Relaxed structures: Fd-3m C(111) on Fm-3m Rb2TeCl6(111)

9 cells of C(111) on 1 of Rb2TeCl6(111), with [1-10] along [10-1]; the film is strained by −5.0% and −5.0% in the plane and +0.1% along its normal. The learned potential PET-MAD placed the film on the substrate, for up to three pairs of terminations. DFT then relaxed up to 6 Å on each side of the interface, with the rest of the substrate held and the rest of the film rigid, and the same atoms of each slab alone.

The interface (C126Cl24H9Rb8Te4), relaxed in r2SCAN+rVV10:
171
Lattice="7.1728 0 0 -3.5864 6.2118 0 0 0 51.2" pbc="T T F"
Cl 1.83 1.064 6.839
Cl 5.35 1.055 6.845
Cl 3.591 4.108 6.829
Rb 0.004 4.142 7.11
Te 0.007 0.001 8.248
Cl 0.004 2.054 9.78
Rb 3.587 2.071 9.824
Cl -1.8 5.184 9.781
Cl 1.812 5.183 9.778
Rb 0 0 12.724
Cl -1.79 3.108 12.721
Cl 1.79 3.108 12.721
Cl 0 6.208 12.721
Te 3.586 2.071 14.188
Cl 1.79 1.033 15.654
Cl 5.383 1.033 15.654
Rb 0 4.141 15.652
Cl 3.586 4.145 15.654
Cl 0 2.067 18.578
Rb 3.586 2.071 18.58
Cl -1.796 5.178 18.578
Cl 1.796 5.178 18.578
Te 0 4.141 20.044
Rb 0 0 21.508
Cl 3.586 0.004 21.511
Cl 1.796 3.104 21.511
Cl 5.376 3.104 21.511
Cl 1.798 1.041 24.388
Cl 5.394 1.034 24.385
Rb 0.006 4.145 24.393
Cl 3.593 4.157 24.382
Te 0.008 0.005 25.881
Rb 3.594 2.077 27.117
Cl -0.005 2.119 27.29
Cl -1.75 5.149 27.286
Cl 1.773 5.161 27.29
C 3.354 0.581 30.455
C 0.885 1.922 30.483
C 2.158 2.653 30.456
C -0.311 3.992 30.488
C 0.959 4.721 30.482
C -1.502 6.059 30.482
C 3.355 1.963 30.622
C 0.957 6.101 30.647
C 0.894 0.543 30.666
C -0.307 2.613 30.673
C 2.152 4.03 30.652
C -1.505 4.682 30.674
C 5.607 0.497 31.519
C 5.795 1.99 31.519
C 4.405 2.569 31.515
C 4.602 4.06 31.522
C 3.214 4.642 31.523
C 3.411 6.135 31.518
C 0.258 0.172 33.037
C 5.122 0.22 33.039
C -0.944 2.239 33.038
C 3.927 2.289 33.035
C -2.135 4.311 33.039
C 2.731 4.361 33.044
C 2.688 0.188 33.139
C 1.492 2.26 33.139
C 0.296 4.33 33.144
C 2.692 1.571 33.419
C 1.495 3.642 33.422
C 0.3 5.712 33.423
C 0.286 1.571 33.505
C -0.909 3.638 33.507
C -2.103 5.709 33.507
C 5.065 1.567 33.629
C 3.873 3.637 33.627
C 2.678 5.713 33.628
C 0.273 1.56 35.117
C 2.664 1.56 35.117
C 5.055 1.56 35.117
C -0.922 3.63 35.117
C 1.469 3.63 35.117
C 3.86 3.63 35.117
C -2.118 5.701 35.117
C 0.273 5.701 35.117
C 2.664 5.701 35.117
C 1.469 0.869 35.638
C 3.86 0.869 35.638
C 6.251 0.869 35.638
C 0.273 2.94 35.638
C 2.664 2.94 35.638
C 5.055 2.94 35.638
C -0.922 5.011 35.638
C 1.469 5.011 35.638
C 3.86 5.011 35.638
C 1.469 0.869 37.174
C 3.86 0.869 37.174
C 6.251 0.869 37.174
C 0.273 2.94 37.174
C 2.664 2.94 37.174
C 5.055 2.94 37.174
C -0.922 5.011 37.174
C 1.469 5.011 37.174
C 3.86 5.011 37.174
C 0.273 0.179 37.694
C 2.664 0.179 37.694
C 5.055 0.179 37.694
C -0.922 2.25 37.694
C 1.469 2.25 37.694
C 3.86 2.25 37.694
C -2.118 4.32 37.694
C 0.273 4.32 37.694
C 2.664 4.32 37.694
C 0.273 0.179 39.23
C 2.664 0.179 39.23
C 5.055 0.179 39.23
C -0.922 2.25 39.23
C 1.469 2.25 39.23
C 3.86 2.25 39.23
C -2.118 4.32 39.23
C 0.273 4.32 39.23
C 2.664 4.32 39.23
C 0.273 1.56 39.75
C 2.664 1.56 39.75
C 5.055 1.56 39.75
C -0.922 3.63 39.75
C 1.469 3.63 39.75
C 3.86 3.63 39.75
C -2.118 5.701 39.75
C 0.273 5.701 39.75
C 2.664 5.701 39.75
C 0.273 1.561 41.288
C 2.663 1.561 41.288
C 5.054 1.561 41.288
C -0.923 3.631 41.288
C 1.468 3.631 41.288
C 3.859 3.631 41.288
C -2.118 5.702 41.288
C 0.273 5.702 41.288
C 2.663 5.702 41.288
C 1.468 0.87 41.81
C 3.859 0.87 41.81
C 6.25 0.87 41.81
C 0.272 2.941 41.81
C 2.663 2.941 41.81
C 5.054 2.941 41.81
C -0.923 5.012 41.81
C 1.468 5.012 41.81
C 3.859 5.012 41.81
C 1.468 0.871 43.352
C 3.859 0.871 43.352
C 6.25 0.871 43.352
C 0.273 2.941 43.352
C 2.664 2.941 43.352
C 5.055 2.941 43.352
C -0.922 5.012 43.352
C 1.468 5.012 43.352
C 3.859 5.012 43.352
C 0.273 0.181 43.849
C 2.664 0.181 43.849
C 5.055 0.181 43.849
C -0.923 2.251 43.849
C 1.468 2.251 43.849
C 3.859 2.251 43.849
C -2.118 4.322 43.849
C 0.273 4.322 43.849
C 2.664 4.322 43.849
H 0.274 0.182 44.949
H 2.665 0.182 44.949
H 5.056 0.182 44.949
H -0.922 2.252 44.949
H 1.469 2.252 44.949
H 3.86 2.252 44.949
H -2.117 4.323 44.949
H 0.274 4.323 44.949
H 2.665 4.323 44.949

The strained slab of Fd-3m C(111) alone (C126H9), relaxed in r2SCAN+rVV10:
135
Lattice="7.1728 0 0 -3.5864 6.2118 0 0 0 28" pbc="T T F"
C 1.22 1.322 6.729
C 3.61 1.322 6.729
C 6 1.323 6.729
C -1.18 2.791 6.739
C 1.216 2.79 6.74
C 3.606 2.789 6.739
C 0.023 0.636 6.908
C 2.415 0.633 6.91
C 4.805 0.633 6.909
C 0.018 3.473 6.926
C 2.411 3.477 6.927
C 4.798 3.479 6.928
C -2.367 4.709 7.79
C 0.024 4.703 7.788
C 2.413 4.706 7.79
C -1.169 5.621 7.787
C 1.217 5.621 7.785
C 3.608 5.621 7.782
C -2.366 4.202 9.308
C 0.024 4.202 9.307
C 2.414 4.201 9.309
C -3.559 6.172 9.306
C -1.168 6.175 9.308
C 1.223 6.174 9.307
C -1.169 2.086 9.415
C 1.22 2.085 9.415
C 3.613 2.087 9.415
C 0.025 1.389 9.693
C 2.417 1.392 9.693
C 4.808 1.391 9.693
C -1.171 3.475 9.777
C 1.219 3.474 9.777
C 3.611 3.476 9.777
C -2.364 5.547 9.899
C 0.027 5.547 9.899
C 2.418 5.547 9.899
C 0.025 1.421 11.388
C 2.415 1.421 11.388
C 4.806 1.421 11.388
C -1.171 3.492 11.388
C 1.22 3.492 11.388
C 3.611 3.492 11.388
C -2.366 5.562 11.388
C 0.025 5.562 11.388
C 2.415 5.562 11.388
C 1.22 0.731 11.908
C 3.611 0.731 11.908
C 6.002 0.731 11.908
C 0.024 2.802 11.908
C 2.415 2.802 11.908
C 4.806 2.802 11.908
C -1.171 4.872 11.908
C 1.22 4.872 11.908
C 3.611 4.872 11.908
C 1.22 0.731 13.445
C 3.611 0.731 13.445
C 6.002 0.731 13.445
C 0.024 2.801 13.445
C 2.415 2.801 13.445
C 4.806 2.801 13.445
C -1.171 4.872 13.445
C 1.22 4.872 13.445
C 3.611 4.872 13.445
C 0.025 0.041 13.965
C 2.415 0.041 13.965
C 4.806 0.041 13.965
C -1.171 2.111 13.965
C 1.22 2.111 13.965
C 3.611 2.111 13.965
C -2.366 4.182 13.965
C 0.024 4.182 13.965
C 2.415 4.182 13.965
C 0.025 0.041 15.501
C 2.415 0.041 15.501
C 4.806 0.041 15.501
C -1.171 2.111 15.501
C 1.22 2.111 15.501
C 3.611 2.111 15.501
C -2.366 4.182 15.501
C 0.024 4.182 15.501
C 2.415 4.182 15.501
C 0.024 1.421 16.021
C 2.415 1.421 16.021
C 4.806 1.421 16.021
C -1.171 3.492 16.021
C 1.22 3.492 16.021
C 3.611 3.492 16.021
C -2.366 5.562 16.021
C 0.025 5.562 16.021
C 2.415 5.562 16.021
C 0.024 1.422 17.559
C 2.415 1.422 17.559
C 4.806 1.422 17.559
C -1.172 3.493 17.559
C 1.219 3.493 17.559
C 3.61 3.493 17.559
C -2.367 5.564 17.559
C 0.024 5.564 17.559
C 2.415 5.564 17.559
C 1.219 0.732 18.081
C 3.61 0.732 18.081
C 6.001 0.732 18.081
C 0.024 2.803 18.081
C 2.414 2.803 18.081
C 4.805 2.803 18.081
C -1.172 4.873 18.081
C 1.219 4.873 18.081
C 3.61 4.873 18.081
C 1.22 0.732 19.623
C 3.611 0.732 19.623
C 6.002 0.732 19.623
C 0.024 2.803 19.623
C 2.415 2.803 19.623
C 4.806 2.803 19.623
C -1.171 4.873 19.623
C 1.22 4.873 19.623
C 3.611 4.873 19.623
C 0.024 0.042 20.12
C 2.415 0.042 20.12
C 4.806 0.042 20.12
C -1.171 2.113 20.12
C 1.219 2.113 20.12
C 3.61 2.113 20.12
C -2.367 4.184 20.12
C 0.024 4.184 20.12
C 2.415 4.184 20.12
H 0.025 0.043 21.22
H 2.416 0.043 21.22
H 4.807 0.043 21.22
H -1.17 2.114 21.22
H 1.221 2.114 21.22
H 3.611 2.114 21.22
H -2.366 4.185 21.22
H 0.025 4.185 21.22
H 2.416 4.185 21.22
